Relaxed crystal structures

Ca2Sn2As3P (C2), relaxed in r2SCAN+rVV10:
{"group": "C2", "cell": {"a": 11.427, "b": 7.008, "c": 7.012, "beta": 126.7}, "sites": [["Ca", "4c", 0.1156, 0, 0.8606], ["Sn", "4c", 0.1228, 0.5108, 0.3766], ["As", "2a", 0, 0.2999, 0], ["As", "4c", 0.2503, 0.2603, 0.7129], ["P", "2b", 0, 0.7149, 0.5]]}

Mg2Pb2As3P (C2), relaxed in r2SCAN+rVV10:
{"group": "C2", "cell": {"a": 13.575, "b": 6.115, "c": 6.054, "beta": 116.34}, "sites": [["Mg", "4c", 0.1205, 0, 0.8614], ["Pb", "4c", 0.1249, 0.5103, 0.3776], ["As", "2a", 0, 0.2449, 0], ["As", "4c", 0.2501, 0.258, 0.7676], ["P", "2b", 0, 0.761, 0.5]]}
